Relaxed surfaces of NaSeSc (P4/nmm)

Miller indices refer to the conventional cell with roughly a = 3.8 Å, c = 11.3 Å. A slab's termination, or an adsorbate's site, needn't be the most stable one. Unless it was free, the lattice is the bulk crystal's, which may come from another functional.

A (001) slab (2 Na, 2 Sc and 2 Se atoms), relaxed in r2SCAN+rVV10 with the first 3 atoms held:
6
Lattice="3.7 0 0 0 3.7 0 0 0 23.7312" pbc="T T F"
Na 2.775 2.775 9.997
Se 2.775 2.775 12.84
Sc 0.925 0.925 13.561
Na 0.925 0.925 7.298
Sc 2.775 2.775 15.585
Se 0.925 0.925 16.281
